Relaxed point defects in Ho2Ta3Ge4 (P21/c)

Each is one defect in a periodic cell, named by the atoms that it adds and removes. Nearby atoms may have rearranged, and its site needn't be the most stable one. Unless it was free, the lattice is the bulk crystal's, which may come from another functional.

One Ho vacancy (Ge24Ho11Ta18), relaxed in r2SCAN:
53
Lattice="2.3347 7.0989 -6.5696 7.1028 -7.0989 0.0021 -4.768 -7.0989 -6.5717" pbc="T T T"
Ta -2.427 -0.01 -13.128
Ta 2.376 -5.845 -11.54
Ta -1.281 -2.31 -11.51
Ge 0.89 -3.802 -10.787
Ge 3.777 -8.022 -10.727
Ta 3.496 -3.551 -9.863
Ho 1.154 -8.297 -9.476
Ho 1.06 -1.125 -9.483
Ge 3.345 -6.158 -9.018
Ge 6.103 -3.372 -8.986
Ge 3.257 0.936 -8.976
Ge -0.984 -3.273 -8.924
Ta 4.617 -8.362 -8.151
Ta 1.208 -4.816 -8.249
Ta 4.651 -1.251 -8.196
Ta 1.182 2.301 -8.233
Ge -0.3 -6.849 -7.507
Ge 2.558 -2.605 -7.482
Ge -0.302 0.265 -7.464
Ge 6.827 0.254 -7.517
Ge 2.563 4.476 -7.468
Ge 2.554 -9.741 -7.437
Ho 4.716 -4.759 -6.981
Ho 4.7 2.346 -6.958
Ho -2.396 -4.754 -6.948
Ta 2.339 -7.098 -6.584
Ta 2.337 -0.003 -6.57
Ho -0.043 -9.435 -6.183
Ho -0.035 -2.358 -6.169
Ho 7.067 -2.343 -6.188
Ge 2.11 -4.477 -5.701
Ge 2.092 2.615 -5.687
Ge 2.2 -11.663 -5.571
Ge 4.963 -7.353 -5.609
Ge 4.959 -0.257 -5.631
Ge -2.225 -7.262 -5.534
Ta 0.048 -5.848 -4.98
Ta 3.472 -9.386 -4.92
Ta 3.477 -2.298 -4.917
Ta 0.027 1.246 -4.934
Ge 1.399 -8.033 -4.165
Ge -1.481 -3.865 -4.216
Ge 5.648 -3.809 -4.217
Ge 1.408 -0.933 -4.16
Ho 3.531 -5.883 -3.67
Ho 3.531 1.217 -3.667
Ta 8.264 -3.55 -3.278
Ta 1.177 -3.546 -3.288
Ho 5.893 -8.325 -2.912
Ge 0.927 0.933 -2.384
Ge 3.792 -3.281 -2.344
Ta 5.957 -4.788 -1.65
Ta 2.308 -1.246 -1.609

One Ta vacancy (Ge24Ho12Ta17), relaxed in r2SCAN:
53
Lattice="2.3347 7.0989 -6.5696 7.1028 -7.0989 0.0021 -4.768 -7.0989 -6.5717" pbc="T T T"
Ta 2.37 -5.833 -11.552
Ta -1.295 -2.312 -11.469
Ge 3.743 -8.026 -10.754
Ge 0.886 -3.806 -10.799
Ho -1.233 1.19 -10.235
Ta 3.479 -3.564 -9.831
Ho 1.138 -8.313 -9.474
Ho 1.166 -1.202 -9.478
Ge 3.24 -6.156 -9.002
Ge 3.267 0.892 -9.003
Ge -0.986 -3.275 -8.897
Ge 6.133 -3.281 -8.907
Ta 4.635 -8.309 -8.22
Ta 1.187 -4.782 -8.24
Ta 4.656 -1.271 -8.178
Ta 1.207 2.309 -8.25
Ge -0.276 -6.828 -7.503
Ge -0.283 0.275 -7.505
Ge 6.823 0.267 -7.533
Ge 2.584 4.483 -7.454
Ge 2.601 -9.688 -7.443
Ge 2.578 -2.617 -7.445
Ho 4.709 -4.76 -6.971
Ho 4.692 2.331 -6.963
Ho -2.4 -4.772 -6.943
Ta 2.353 -7.079 -6.601
Ta 2.338 -0.002 -6.566
Ho -0.007 -9.423 -6.165
Ho -0.003 -2.335 -6.185
Ho 7.086 -2.343 -6.181
Ge 4.921 -7.447 -5.694
Ge 2.092 -4.488 -5.692
Ge 2.084 2.605 -5.69
Ge 2.138 -11.54 -5.639
Ge -2.136 -7.378 -5.618
Ge 4.969 -0.26 -5.626
Ta 0.024 -5.858 -4.933
Ta 3.489 -2.308 -4.905
Ta 0.013 1.219 -4.934
Ge 1.619 -8.118 -4.211
Ge -1.411 -3.789 -4.207
Ge 5.656 -3.827 -4.226
Ge 1.432 -0.939 -4.157
Ho 3.547 -5.878 -3.697
Ho 3.534 1.218 -3.668
Ta 1.201 -3.558 -3.269
Ta 1.164 3.542 -3.29
Ho 5.915 -8.328 -2.902
Ge 0.922 0.931 -2.391
Ge 3.802 -3.292 -2.334
Ta 5.98 -4.764 -1.621
Ta 2.32 -1.243 -1.61
Ta 0.006 -0.003 -0.004

One Ge vacancy (Ge23Ho12Ta18), relaxed in r2SCAN:
53
Lattice="2.3347 7.0989 -6.5696 7.1028 -7.0989 0.0021 -4.768 -7.0989 -6.5717" pbc="T T T"
Ta 2.34 -5.862 -11.538
Ta -1.287 -2.306 -11.468
Ge 0.87 -3.813 -10.805
Ge 3.758 -8.007 -10.725
Ho -1.224 1.283 -10.215
Ta 3.452 -3.538 -9.862
Ta 3.499 -10.64 -9.846
Ho 1.151 -8.315 -9.457
Ho 1.128 -1.208 -9.483
Ge 3.264 -6.131 -8.976
Ge 3.29 0.901 -8.989
Ge -0.991 -3.278 -8.904
Ta 1.277 2.288 -8.254
Ta 4.634 -8.333 -8.185
Ta 1.173 -4.787 -8.237
Ta 4.647 -1.287 -8.232
Ge -0.29 -6.838 -7.515
Ge 2.569 -2.618 -7.468
Ge 6.82 0.221 -7.526
Ge -0.29 0.315 -7.542
Ge 2.559 4.487 -7.451
Ge 2.584 -9.717 -7.415
Ho -2.406 -4.764 -6.952
Ho 4.71 -4.706 -6.993
Ho 4.699 2.326 -6.967
Ta 2.336 -14.193 -6.565
Ta 2.333 -7.094 -6.574
Ta 2.349 -0.007 -6.595
Ho -0.047 -9.442 -6.196
Ho -0.036 -2.334 -6.188
Ho 7.086 -2.334 -6.131
Ge 2.077 -11.579 -5.665
Ge 2.103 -4.476 -5.69
Ge 2.107 2.614 -5.68
Ge 4.943 -7.363 -5.643
Ge -2.162 -7.345 -5.604
Ge 4.949 -0.269 -5.636
Ta 0.032 -5.849 -4.974
Ta 0.032 1.242 -4.956
Ta 3.492 -2.313 -4.907
Ta 3.478 -9.433 -4.825
Ge 1.394 -8.037 -4.197
Ge -1.47 -3.814 -4.169
Ge 5.654 -3.825 -4.221
Ge 1.414 -0.937 -4.176
Ho 3.543 -5.902 -3.676
Ho 3.532 1.209 -3.666
Ta 1.192 -3.547 -3.281
Ho 5.905 -8.326 -2.909
Ge 0.922 0.932 -2.404
Ge 3.786 -3.292 -2.344
Ta 5.952 -4.799 -1.655
Ta 2.304 -1.245 -1.607
